Relaxed structures from a DFT study of an O vacancy in a stack of monoclinic HfO2(010) between TiN(001) electrodes with 3.7 more O per nm²

They can include metastable forms and reference structures, such as a clean host or a free molecule. Learned potentials proposed many of the starting structures, and made any amorphous part.

A periodic cell (Hf56N60O119Ti60, net moment 1 μB), relaxed in HSE06:
295
Lattice="10.59 0 0 3.6134 10.0883 0 -0.6001 1.0899 30.2853" pbc="T T T"
Ti 6.751 0.846 0.015
Ti 2.585 1.602 0.002
Ti 9.116 2.555 0.016
Ti 4.96 3.27 0.018
Ti 3.313 5.903 0.018
Ti 9.668 6.591 0.041
Ti 5.648 7.61 0.009
Ti 12.028 8.264 0.025
N 4.68 1.225 0.122
N 7.031 2.882 0.124
N 2.941 3.764 0.074
N 9.396 4.545 0.12
N 11.804 6.215 0.118
N 7.665 7.099 0.123
N 3.534 7.973 0.107
N 5.921 9.677 0.093
N 11.152 2.072 0.151
N 5.31 5.446 0.19
N 10.018 8.752 0.154
N 6.729 0.793 2.101
N 2.614 1.65 2.112
N 9.094 2.47 2.115
N 4.977 3.319 2.115
N 11.467 4.157 2.116
N 7.346 4.997 2.146
N 3.246 5.853 2.124
N 9.714 6.66 2.121
N 5.607 7.547 2.108
N 12.074 8.347 2.112
N 7.973 9.205 2.137
N 3.853 10.053 2.099
Ti 8.774 0.361 2.17
Ti 4.685 1.198 2.202
Ti 11.148 2.075 2.182
Ti 7.023 2.916 2.212
Ti 2.932 3.754 2.206
Ti 9.399 4.56 2.21
Ti 5.306 5.439 2.228
Ti 11.78 6.242 2.213
Ti 7.652 7.106 2.221
Ti 3.553 7.953 2.207
Ti 10.009 8.764 2.211
Ti 5.923 9.645 2.203
Ti 9.097 2.457 4.239
Ti 4.97 3.308 4.238
Ti 9.708 6.675 4.244
Ti 5.605 7.546 4.226
Ti 12.073 8.383 4.225
N 8.779 0.376 4.266
Ti 6.733 0.788 4.252
N 4.667 1.219 4.265
Ti 2.6 1.648 4.264
N 11.144 2.06 4.26
N 7.035 2.891 4.269
N 2.923 3.746 4.263
Ti 11.461 4.143 4.299
N 9.402 4.57 4.266
Ti 7.342 4.98 4.3
N 5.29 5.426 4.27
Ti 3.238 5.851 4.268
N 11.768 6.263 4.266
N 7.655 7.101 4.263
N 3.544 7.955 4.262
N 10.023 8.78 4.267
Ti 7.976 9.218 4.29
N 5.911 9.633 4.258
Ti 3.849 10.068 4.276
Ti 8.775 0.362 6.345
Ti 4.648 1.239 6.326
Ti 7.027 2.884 6.324
Ti 2.937 3.766 6.317
Ti 9.394 4.571 6.318
Ti 5.29 5.425 6.311
Ti 11.758 6.283 6.317
Ti 7.641 7.083 6.306
Ti 3.54 7.956 6.314
Ti 10.016 8.771 6.323
Ti 5.922 9.606 6.314
N 6.721 0.789 6.412
N 2.604 1.642 6.422
Ti 0.56 2.079 6.351
N 9.095 2.472 6.421
N 4.972 3.321 6.389
N 11.463 4.179 6.413
N 7.338 4.98 6.423
N 3.23 5.866 6.41
N 9.7 6.671 6.404
N 5.6 7.528 6.38
N 12.068 8.368 6.402
N 7.969 9.207 6.413
N 3.851 10.052 6.409
N 7.636 7.08 8.342
N 8.771 0.366 8.374
N 4.654 1.212 8.405
N 7.029 2.853 8.418
N 2.928 3.773 8.367
N 9.414 4.551 8.421
N 5.278 5.43 8.412
N 11.732 6.314 8.416
N 3.544 7.973 8.377
N 10.004 8.761 8.434
N 5.912 9.64 8.403
Ti 6.755 0.853 8.537
Ti 2.571 1.579 8.521
N 0.572 2.093 8.534
Ti 11.516 4.261 8.505
Ti 7.297 4.908 8.532
Ti 3.28 5.956 8.538
Ti 9.627 6.614 8.532
Ti 7.996 9.254 8.515
Ti 3.823 9.957 8.523
Ti 9.163 2.511 8.583
Ti 4.863 3.336 8.599
Ti 5.712 7.506 8.592
Ti 11.959 8.334 8.651
O 4.84 3.257 10.399
O 3.214 6.361 10.426
O 9.258 6.646 10.415
O 5.793 7.599 10.394
O 6.998 0.896 10.516
O 9.311 2.259 10.521
O 1.223 4.306 10.469
O 7.312 4.529 10.453
O 8.183 9.318 10.481
O 3.589 9.827 10.491
O 2.367 1.518 10.563
O 11.722 8.556 10.56
Hf 0.663 2.5 11.194
Hf 6.444 2.726 11.367
Hf 4.21 8.024 11.438
Hf 9.794 8.352 11.397
Hf 12.422 10.436 11.586
Hf 8.087 5.619 11.945
Hf 7.12 10.475 11.863
Hf 2.563 5.22 11.962
O 5.126 1.47 12.468
O 10.384 1.405 12.653
O 4.14 6.504 12.749
O 5.631 9.135 12.737
O 9.581 6.786 12.788
O 1.161 3.873 12.926
O 6.536 4.084 12.938
O 2.962 9.04 12.938
O 10.981 9.255 12.902
O 7.708 1.688 12.985
O 9.094 4.274 13.015
O 8.336 9.139 13.036
O 3.763 4.071 13.09
O 12.179 6.467 13.181
O 6.865 6.585 13.179
O 2.496 1.441 13.318
Hf 5.239 5.375 13.983
Hf 10.567 5.411 13.995
Hf 4.427 10.412 13.995
Hf 9.72 10.511 13.982
Hf 7.899 3.215 14.425
Hf 7.044 8.188 14.436
Hf 12.321 8.194 14.418
Hf 2.565 3.123 14.48
O 6.192 2.119 15.109
O 0.873 2.028 15.193
O 5.364 7.107 15.159
O 10.69 7.109 15.198
O 9.326 4.521 15.527
O 3.17 9.541 15.486
O 5.837 9.552 15.527
O 8.487 9.595 15.512
O 11.126 9.595 15.519
O 1.363 4.524 15.553
O 4.036 4.524 15.557
O 6.685 4.543 15.566
O 3.543 2.07 15.928
O 8.81 2.064 15.87
O 2.702 7.101 15.864
O 8.004 7.121 15.866
Hf 5.248 3.144 16.607
Hf 10.525 3.127 16.595
Hf 4.396 8.159 16.583
Hf 9.699 8.193 16.582
Hf 2.644 5.4 17.028
Hf 7.943 5.417 17.043
Hf 7.105 10.445 17.03
Hf 12.391 10.454 17.029
O 5.211 1.413 17.717
O 10.475 1.42 17.74
O 4.337 6.47 17.746
O 9.637 6.478 17.742
O 1.2 4.016 18.089
O 6.504 4.028 18.098
O 5.661 9.071 18.07
O 10.962 9.077 18.06
O 3.851 4.017 18.175
O 9.138 4.029 18.177
O 3.014 9.066 18.164
O 8.31 9.066 18.156
O 2.544 1.418 18.527
O 7.861 1.421 18.532
O 6.989 6.473 18.503
O 12.282 6.456 18.504
Hf 5.275 5.405 19.202
Hf 10.567 5.401 19.2
Hf 4.447 10.456 19.188
Hf 9.74 10.458 19.192
Hf 2.564 3.147 19.641
Hf 7.858 3.149 19.646
Hf 7.031 8.192 19.62
Hf 12.319 8.165 19.612
O 6.129 2.105 20.298
O 5.324 7.124 20.332
O 10.605 7.124 20.329
O 0.828 2.072 20.363
O 3.995 4.54 20.682
O 9.302 4.518 20.706
O 3.159 9.592 20.698
O 5.809 9.566 20.748
O 8.459 9.583 20.669
O 11.111 9.559 20.726
O 1.346 4.52 20.769
O 6.649 4.536 20.775
O 3.495 2.096 21.116
O 2.679 7.13 21.091
O 7.976 7.139 21.095
O 8.74 2.104 21.191
Hf 10.495 3.147 21.832
Hf 5.212 3.161 21.798
Hf 4.388 8.17 21.796
Hf 9.666 8.204 21.79
Hf 2.609 5.407 22.239
Hf 7.92 5.446 22.249
Hf 12.42 10.407 22.168
Hf 7.073 10.454 22.219
O 5.207 1.437 22.894
O 4.316 6.473 22.962
O 9.616 6.522 22.976
O 10.359 1.469 23.059
O 1.18 4.025 23.31
O 3.826 4.006 23.317
O 6.495 4.041 23.317
O 3.002 9.066 23.313
O 5.632 9.061 23.275
O 8.282 9.076 23.296
O 10.974 9.216 23.256
O 9.139 4.082 23.387
O 1.621 6.522 23.621
O 2.481 1.412 23.689
O 6.957 6.488 23.689
Hf 5.265 5.412 24.396
Hf 10.595 5.436 24.419
Hf 4.418 10.389 24.42
Hf 9.707 10.47 24.386
Hf 2.597 3.092 24.851
Hf 7.896 3.325 24.92
Hf 7.071 8.215 24.869
Hf 12.353 8.202 24.852
O 6.253 2.117 25.421
O 5.436 7.023 25.642
O 10.716 7.178 25.637
O 1.012 1.838 25.847
O 3.978 4.469 25.791
O 3.225 9.335 25.832
O 8.542 9.558 25.757
O 1.339 4.364 25.92
O 9.357 4.611 25.922
O 5.785 9.531 25.897
O 11.155 9.768 25.873
O 2.717 6.822 26.05
O 8.915 2.115 26.133
O 6.688 4.495 26.12
O 8.173 7.121 26.127
O 3.6 2.035 26.334
Hf 4.228 7.976 26.897
Hf 9.773 8.43 26.88
Hf 5.206 3.128 26.954
Hf 10.514 3.182 27.247
Hf 2.525 5.234 27.46
Hf 8.204 5.637 27.498
Hf 5.859 10.885 27.483
Hf 8.099 1.063 27.672
O 6.347 1.995 28.229
O 10.067 1.276 28.281
O 1.758 2.684 28.284
O 8.726 3.724 28.316
O 4.179 4.288 28.33
O 11.157 5.064 28.255
O 11.147 9.329 28.332
O 6.563 6.038 28.432
O 3.079 6.945 28.409
O 9.159 7.294 28.414
O 5.022 9.071 28.369
O 7.486 10.361 28.411
N 8.166 1.428 30.244
Ti 10.965 5.283 30.191
Ti 6.633 6.114 30.242
Ti 7.473 10.282 30.215
Ti 3.199 11.104 30.25

A periodic cell (Hf56N60O119Ti60), relaxed in HSE06:
295
Lattice="10.59 0 0 3.6134 10.0883 0 -0.6001 1.0899 30.2853" pbc="T T T"
N 8.764 0.334 0.02
Ti 6.767 0.849 0.002
Ti 9.138 2.557 0.001
Ti 4.958 3.253 0.008
Ti 3.324 5.9 0.006
Ti 12.023 8.247 0.016
N 4.691 1.212 0.126
N 11.157 2.061 0.143
N 7.034 2.874 0.126
N 2.95 3.75 0.103
N 11.807 6.206 0.12
N 7.67 7.087 0.123
N 3.537 7.96 0.108
N 5.921 9.661 0.117
N 9.409 4.54 0.158
N 5.314 5.437 0.192
N 10.022 8.74 0.161
N 6.737 0.785 2.101
N 2.619 1.637 2.111
N 9.1 2.463 2.111
N 4.984 3.308 2.117
N 11.475 4.147 2.12
N 3.251 5.843 2.126
N 9.722 6.648 2.121
N 5.614 7.535 2.11
N 12.079 8.336 2.114
N 7.98 9.194 2.142
N 3.855 10.042 2.099
Ti 8.782 0.351 2.19
Ti 4.686 1.192 2.207
Ti 11.151 2.066 2.194
Ti 7.041 2.906 2.214
Ti 2.93 3.745 2.208
Ti 9.413 4.559 2.22
N 7.353 4.988 2.151
Ti 5.31 5.426 2.226
Ti 11.782 6.225 2.221
Ti 7.666 7.09 2.219
Ti 3.549 7.947 2.212
Ti 10.024 8.751 2.213
Ti 5.924 9.63 2.205
Ti 9.099 2.451 4.239
Ti 4.982 3.301 4.246
Ti 5.618 7.533 4.237
Ti 12.079 8.369 4.235
N 8.785 0.367 4.264
Ti 6.731 0.78 4.262
N 4.674 1.209 4.263
Ti 2.617 1.631 4.261
N 11.153 2.049 4.264
N 7.042 2.884 4.271
N 2.934 3.735 4.259
Ti 11.473 4.138 4.291
N 9.409 4.562 4.272
Ti 7.344 4.976 4.301
N 5.3 5.415 4.272
Ti 3.256 5.842 4.277
N 11.776 6.253 4.271
Ti 9.706 6.67 4.264
N 7.661 7.092 4.264
N 3.552 7.943 4.266
N 10.028 8.771 4.271
Ti 7.979 9.205 4.291
N 5.92 9.621 4.256
Ti 3.863 10.049 4.274
Ti 8.789 0.363 6.335
Ti 4.668 1.234 6.318
Ti 0.558 2.07 6.333
Ti 7.051 2.879 6.324
Ti 2.93 3.757 6.313
Ti 9.417 4.548 6.324
Ti 5.295 5.412 6.317
Ti 11.763 6.274 6.32
Ti 7.654 7.07 6.312
Ti 3.541 7.945 6.316
Ti 10.037 8.761 6.329
Ti 5.918 9.601 6.314
N 6.732 0.784 6.417
N 2.613 1.631 6.414
N 9.106 2.463 6.422
N 4.98 3.314 6.388
N 11.47 4.169 6.425
N 7.35 4.969 6.428
N 3.238 5.857 6.419
N 9.711 6.66 6.416
N 5.609 7.517 6.385
N 12.076 8.36 6.413
N 7.98 9.199 6.413
N 3.86 10.04 6.413
N 7.646 7.072 8.349
N 8.782 0.363 8.394
N 4.662 1.209 8.395
N 0.586 2.067 8.435
N 7.047 2.85 8.401
N 2.932 3.762 8.368
N 9.428 4.538 8.438
N 5.29 5.42 8.418
N 11.741 6.296 8.428
N 3.551 7.969 8.376
N 10.011 8.76 8.429
N 5.925 9.625 8.398
Ti 6.778 0.863 8.536
Ti 2.572 1.573 8.517
Ti 11.537 4.242 8.546
Ti 7.306 4.883 8.539
Ti 3.282 5.949 8.534
Ti 9.637 6.596 8.538
Ti 8.007 9.26 8.505
Ti 3.827 9.949 8.534
Ti 9.207 2.492 8.645
Ti 4.859 3.328 8.59
Ti 5.728 7.498 8.594
Ti 11.963 8.335 8.67
O 4.811 3.247 10.391
O 3.216 6.381 10.433
O 9.26 6.642 10.427
O 5.805 7.603 10.403
O 7.023 0.962 10.521
O 2.373 1.486 10.509
O 9.462 2.249 10.536
O 1.265 4.245 10.495
O 7.311 4.494 10.466
O 8.195 9.341 10.483
O 3.597 9.815 10.505
O 11.703 8.568 10.565
Hf 0.787 2.482 11.408
Hf 6.384 2.738 11.414
Hf 4.217 8.03 11.441
Hf 9.784 8.349 11.418
Hf 12.423 10.466 11.591
Hf 8.064 5.623 11.947
Hf 7.11 10.467 11.853
Hf 2.55 5.267 11.976
O 5.06 1.494 12.515
O 10.271 1.419 12.743
O 4.12 6.529 12.77
O 9.542 6.809 12.81
O 5.637 9.173 12.755
O 2.964 9.043 12.94
O 10.972 9.279 12.905
O 7.657 1.716 12.98
O 1.126 3.944 12.97
O 6.511 4.111 12.953
O 9.072 4.298 13.03
O 8.324 9.156 13.037
O 2.296 1.591 13.1
O 3.737 4.097 13.086
O 12.145 6.51 13.176
O 6.842 6.605 13.172
Hf 5.224 5.396 14.001
Hf 10.537 5.448 14.018
Hf 4.395 10.411 14.01
Hf 9.713 10.521 14.003
Hf 7.892 3.227 14.437
Hf 7.045 8.191 14.448
Hf 12.314 8.213 14.427
Hf 2.546 3.153 14.491
O 6.204 2.124 15.129
O 0.9 2.027 15.213
O 5.365 7.122 15.171
O 10.688 7.13 15.217
O 9.322 4.535 15.536
O 3.158 9.553 15.486
O 5.835 9.578 15.505
O 8.484 9.597 15.514
O 11.116 9.613 15.524
O 1.361 4.537 15.559
O 4.023 4.53 15.557
O 6.676 4.557 15.568
O 3.563 2.049 15.854
O 8.823 2.073 15.853
O 2.701 7.11 15.854
O 8.005 7.125 15.865
Hf 10.521 3.138 16.606
Hf 5.239 3.157 16.61
Hf 4.384 8.174 16.594
Hf 9.69 8.21 16.603
Hf 2.632 5.425 17.047
Hf 7.094 10.46 17.033
Hf 12.377 10.472 17.038
Hf 7.935 5.427 17.054
O 5.185 1.433 17.725
O 10.454 1.438 17.748
O 4.328 6.485 17.749
O 9.623 6.497 17.753
O 1.194 4.04 18.088
O 6.495 4.043 18.093
O 2.998 9.078 18.138
O 5.652 9.085 18.059
O 10.95 9.098 18.074
O 3.843 4.03 18.165
O 9.135 4.041 18.168
O 8.297 9.08 18.15
O 2.53 1.441 18.497
O 7.836 1.446 18.512
O 6.976 6.489 18.497
O 12.279 6.489 18.506
Hf 5.271 5.419 19.208
Hf 10.571 5.429 19.205
Hf 4.43 10.458 19.193
Hf 9.731 10.472 19.202
Hf 2.562 3.153 19.638
Hf 7.86 3.164 19.643
Hf 7.025 8.202 19.626
Hf 12.323 8.211 19.644
O 0.84 2.082 20.349
O 6.133 2.114 20.304
O 5.32 7.135 20.337
O 10.613 7.145 20.336
O 3.998 4.544 20.68
O 9.302 4.54 20.691
O 3.17 9.573 20.657
O 5.806 9.58 20.736
O 8.449 9.592 20.662
O 1.346 4.529 20.764
O 6.649 4.545 20.766
O 11.1 9.596 20.756
O 3.495 2.102 21.101
O 8.767 2.114 21.146
O 2.672 7.126 21.088
O 7.978 7.139 21.077
Hf 5.213 3.163 21.797
Hf 10.498 3.158 21.81
Hf 4.357 8.2 21.78
Hf 9.663 8.211 21.792
Hf 2.609 5.416 22.239
Hf 7.915 5.454 22.241
Hf 7.056 10.463 22.215
Hf 12.326 10.512 22.285
O 5.156 1.452 22.909
O -0.215 1.491 23.04
O 4.297 6.494 22.97
O 9.604 6.519 22.976
O 1.181 4.022 23.308
O 3.823 4.016 23.316
O 6.48 4.058 23.31
O 9.136 4.077 23.349
O 2.968 9.103 23.308
O 5.609 9.074 23.267
O 8.263 9.082 23.269
O 10.945 9.129 23.275
O 1.62 6.513 23.625
O 2.468 1.418 23.688
O 6.939 6.511 23.66
Hf 9.74 10.493 24.337
Hf 5.267 5.432 24.378
Hf 10.585 5.428 24.405
Hf 4.397 10.4 24.406
Hf 2.602 3.097 24.833
Hf 7.898 3.195 24.815
Hf 7.079 8.234 24.839
Hf 12.346 8.202 24.836
O 6.242 2.082 25.465
O 10.736 7.148 25.646
O 5.463 7.017 25.657
O 8.556 9.538 25.745
O 3.997 4.466 25.791
O 3.223 9.338 25.827
O 1.014 1.832 25.851
O 1.357 4.353 25.922
O 9.384 4.569 25.898
O 5.78 9.525 25.882
O 11.163 9.739 25.906
O 2.751 6.823 26.032
O 8.934 2.107 26.134
O 6.708 4.458 26.098
O 8.187 7.101 26.068
O 3.607 2.039 26.33
Hf 5.225 3.128 26.944
Hf 4.245 7.992 26.881
Hf 9.759 8.393 26.862
Hf 10.51 3.172 27.225
Hf 2.554 5.252 27.415
Hf 8.126 5.58 27.375
Hf 5.907 10.884 27.445
Hf 8.069 1.005 27.592
O 6.373 1.992 28.24
O 9.999 1.256 28.291
O 1.736 2.62 28.3
O 8.753 3.775 28.327
O 4.168 4.276 28.335
O 11.218 5.05 28.263
O 6.55 6.008 28.43
O 3.091 6.953 28.406
O 9.126 7.241 28.395
O 5.036 9.079 28.369
O 11.127 9.298 28.355
O 7.51 10.352 28.418
Ti 10.976 5.266 30.161
Ti 6.638 6.1 30.228
Ti 7.491 10.268 30.218
Ti 3.187 11.098 30.228
Ti 1.971 2.669 30.277
Ti 9.075 7.649 30.278
Ti 5.052 8.696 30.281

A periodic cell (Hf56N60O119Ti60, net moment 1 μB), relaxed in HSE06:
295
Lattice="10.59 0 0 3.6134 10.0883 0 -0.6001 1.0899 30.2853" pbc="T T T"
Ti 6.705 0.882 0.031
Ti 9.112 2.555 0.038
N 2.932 3.791 0.046
Ti 3.3 5.925 0.008
Ti 12.042 8.291 0.011
N 4.675 1.256 0.125
N 7.032 2.912 0.141
N 9.403 4.562 0.064
N 11.814 6.255 0.123
Ti 9.678 6.662 0.066
N 7.669 7.123 0.123
N 3.54 7.995 0.111
N 5.926 9.703 0.081
N 11.158 2.098 0.167
N 5.324 5.468 0.167
N 10.015 8.782 0.157
N 6.725 0.822 2.107
N 2.619 1.677 2.109
N 9.097 2.494 2.119
N 4.977 3.348 2.11
N 11.468 4.185 2.108
N 7.353 5.022 2.14
N 3.251 5.875 2.12
N 9.717 6.688 2.126
N 5.611 7.569 2.104
N 12.078 8.378 2.106
N 7.973 9.232 2.138
N 3.862 10.077 2.101
Ti 8.78 0.395 2.166
Ti 4.68 1.235 2.206
Ti 11.163 2.095 2.183
Ti 7.015 2.949 2.213
Ti 2.941 3.779 2.207
Ti 9.396 4.579 2.206
Ti 5.313 5.456 2.221
Ti 11.79 6.273 2.212
Ti 7.645 7.127 2.22
Ti 3.565 7.973 2.206
Ti 10.004 8.798 2.209
Ti 5.931 9.67 2.205
Ti 6.738 0.805 4.245
Ti 9.101 2.479 4.237
Ti 4.97 3.334 4.238
Ti 9.716 6.701 4.238
Ti 5.606 7.566 4.228
Ti 12.071 8.404 4.228
N 8.781 0.397 4.264
N 4.668 1.242 4.265
Ti 2.599 1.668 4.273
N 11.145 2.083 4.261
N 7.037 2.915 4.269
N 2.924 3.77 4.261
Ti 11.46 4.173 4.285
N 9.405 4.595 4.26
Ti 7.352 5.006 4.298
N 5.293 5.449 4.265
Ti 3.235 5.877 4.263
N 11.769 6.288 4.264
N 7.658 7.123 4.261
N 3.545 7.976 4.259
N 10.025 8.802 4.265
Ti 7.98 9.236 4.29
N 5.913 9.653 4.256
Ti 3.846 10.087 4.264
Ti 8.777 0.384 6.345
Ti 4.646 1.261 6.325
Ti 0.562 2.094 6.349
Ti 7.028 2.905 6.323
Ti 2.938 3.785 6.313
Ti 9.392 4.588 6.313
Ti 5.293 5.443 6.307
Ti 11.759 6.303 6.314
Ti 7.64 7.099 6.304
Ti 3.541 7.979 6.311
Ti 10.015 8.794 6.321
Ti 5.924 9.627 6.311
N 6.721 0.81 6.41
N 2.606 1.662 6.422
N 9.096 2.491 6.417
N 4.972 3.342 6.388
N 11.464 4.196 6.408
N 7.338 4.999 6.421
N 3.231 5.884 6.407
N 9.7 6.691 6.4
N 5.601 7.546 6.378
N 12.068 8.389 6.399
N 7.968 9.229 6.412
N 3.852 10.072 6.407
N 7.636 7.098 8.34
N 8.773 0.384 8.371
N 4.658 1.229 8.405
N 7.028 2.871 8.413
N 2.926 3.794 8.363
N 9.415 4.567 8.416
N 5.278 5.448 8.409
N 11.73 6.331 8.414
N 3.544 7.99 8.374
N 10.002 8.778 8.43
N 5.909 9.656 8.399
Ti 6.747 0.878 8.539
Ti 2.569 1.597 8.515
N 0.572 2.108 8.526
Ti 11.516 4.28 8.512
Ti 7.296 4.923 8.537
Ti 3.279 5.97 8.538
Ti 9.627 6.629 8.533
Ti 7.999 9.268 8.514
Ti 3.824 9.967 8.535
Ti 9.17 2.523 8.585
Ti 4.862 3.356 8.599
Ti 5.711 7.524 8.591
Ti 11.954 8.354 8.647
O 4.83 3.274 10.398
O 3.209 6.37 10.424
O 9.253 6.65 10.412
O 5.788 7.615 10.391
O 6.999 0.919 10.509
O 9.322 2.269 10.521
O 1.221 4.312 10.467
O 7.306 4.535 10.452
O 8.184 9.326 10.478
O 3.586 9.833 10.489
O 2.365 1.525 10.56
O 11.711 8.57 10.555
Hf 0.667 2.505 11.21
Hf 6.423 2.73 11.379
Hf 4.205 8.027 11.444
Hf 9.785 8.351 11.404
Hf 12.414 10.445 11.591
Hf 7.11 10.473 11.864
Hf 2.562 5.223 11.962
Hf 8.082 5.616 11.95
O 5.115 1.469 12.468
O 10.374 1.404 12.657
O 4.138 6.502 12.746
O 5.622 9.134 12.736
O 9.575 6.783 12.788
O 1.156 3.872 12.922
O 6.532 4.086 12.94
O 2.953 9.039 12.935
O 10.973 9.259 12.898
O 7.7 1.69 12.982
O 9.089 4.272 13.018
O 8.328 9.136 13.033
O 3.756 4.07 13.09
O 12.173 6.464 13.181
O 6.858 6.584 13.178
O 2.481 1.443 13.309
Hf 5.232 5.371 13.99
Hf 10.562 5.406 14
Hf 4.418 10.408 14.001
Hf 9.711 10.505 13.989
Hf 7.892 3.211 14.431
Hf 7.037 8.182 14.441
Hf 12.314 8.189 14.421
Hf 2.559 3.118 14.484
O 6.184 2.114 15.107
O 0.867 2.023 15.193
O 5.356 7.102 15.159
O 10.682 7.103 15.196
O 9.319 4.512 15.528
O 3.16 9.532 15.484
O 5.827 9.546 15.526
O 8.478 9.584 15.51
O 11.116 9.59 15.513
O 1.354 4.517 15.551
O 4.027 4.514 15.556
O 6.676 4.538 15.565
O 3.533 2.058 15.924
O 8.801 2.055 15.867
O 2.691 7.092 15.863
O 7.993 7.11 15.865
Hf 5.236 3.133 16.61
Hf 10.515 3.116 16.599
Hf 4.384 8.149 16.587
Hf 9.688 8.181 16.585
Hf 2.633 5.389 17.032
Hf 7.932 5.407 17.049
Hf 7.093 10.437 17.035
Hf 12.378 10.444 17.032
O 5.199 1.401 17.713
O 10.463 1.407 17.74
O 4.325 6.456 17.744
O 9.627 6.465 17.742
O 10.952 9.064 18.05
O 1.187 4.002 18.088
O 6.492 4.016 18.095
O 5.649 9.059 18.07
O 3.838 4.004 18.174
O 9.126 4.017 18.18
O 3.001 9.052 18.159
O 8.297 9.053 18.155
O 2.53 1.405 18.527
O 7.845 1.412 18.526
O 12.268 6.439 18.503
O 6.976 6.461 18.501
Hf 5.263 5.389 19.205
Hf 10.554 5.383 19.206
Hf 4.434 10.44 19.193
Hf 9.728 10.442 19.193
Hf 2.55 3.131 19.648
Hf 7.843 3.136 19.65
Hf 12.309 8.149 19.611
Hf 7.015 8.177 19.625
O 6.113 2.09 20.292
O 5.304 7.109 20.325
O 10.589 7.108 20.325
O 0.809 2.058 20.364
O 3.979 4.521 20.681
O 9.286 4.502 20.716
O 11.099 9.549 20.694
O 3.146 9.57 20.691
O 8.445 9.561 20.668
O 1.33 4.503 20.773
O 6.632 4.523 20.768
O 5.795 9.549 20.753
O 3.474 2.075 21.117
O 2.661 7.111 21.092
O 7.944 7.117 21.102
O 8.722 2.087 21.19
Hf 5.194 3.141 21.797
Hf 10.475 3.127 21.84
Hf 4.376 8.144 21.804
Hf 9.647 8.181 21.784
Hf 2.599 5.391 22.245
Hf 7.059 10.429 22.231
Hf 12.405 10.383 22.154
Hf 7.897 5.424 22.263
O 5.191 1.414 22.88
O 4.307 6.449 22.962
O 9.594 6.499 22.973
O 10.339 1.446 23.058
O 10.959 9.183 23.195
O 1.157 3.999 23.317
O 3.811 3.982 23.326
O 6.477 4.016 23.299
O 2.989 9.043 23.298
O 5.621 9.035 23.285
O 8.266 9.045 23.308
O 9.114 4.059 23.414
O 1.59 6.488 23.617
O 2.46 1.395 23.686
O 6.959 6.458 23.73
Hf 5.258 5.378 24.426
Hf 10.56 5.421 24.428
Hf 4.405 10.358 24.411
Hf 9.703 10.434 24.363
Hf 2.558 3.082 24.841
Hf 12.332 8.175 24.834
Hf 7.847 3.3 24.943
Hf 7.073 8.175 24.922
O 6.238 2.049 25.445
O 5.414 7.013 25.655
O 10.694 7.131 25.654
O 11.143 9.669 25.746
O 0.98 1.828 25.845
O 3.897 4.469 25.801
O 3.218 9.309 25.806
O 8.526 9.56 25.759
O 1.292 4.356 25.926
O 5.772 9.527 25.915
O 6.557 4.449 26.018
O 9.305 4.612 25.96
O 2.689 6.805 26.064
O 8.878 2.11 26.196
O 8.176 7.125 26.228
O 3.555 2.024 26.322
Hf 5.163 3.125 26.923
Hf 4.197 7.968 26.892
Hf 9.811 8.492 26.852
Hf 10.515 3.179 27.22
Hf 2.485 5.219 27.469
Hf 5.805 10.896 27.487
Hf 8.459 5.697 27.655
Hf 8.12 1.27 27.881
O 11.016 5.098 28.241
O -0.42 1.302 28.311
O 6.269 2.069 28.286
O 1.783 2.772 28.267
O 8.694 3.62 28.335
O 4.183 4.33 28.326
O 11.174 9.473 28.316
O 6.706 6 28.422
O 3.036 6.946 28.412
O 5.008 9.052 28.375
O 7.447 10.395 28.411
O 9.261 7.422 28.46
N 8.176 1.462 30.216
Ti 10.949 5.302 30.224
Ti 6.66 6.127 30.217
Ti 7.448 10.308 30.205
Ti 2.005 2.744 30.27
Ti 4.366 4.407 30.28
Ti 5.051 8.696 30.28
Ti 3.257 11.125 30.272
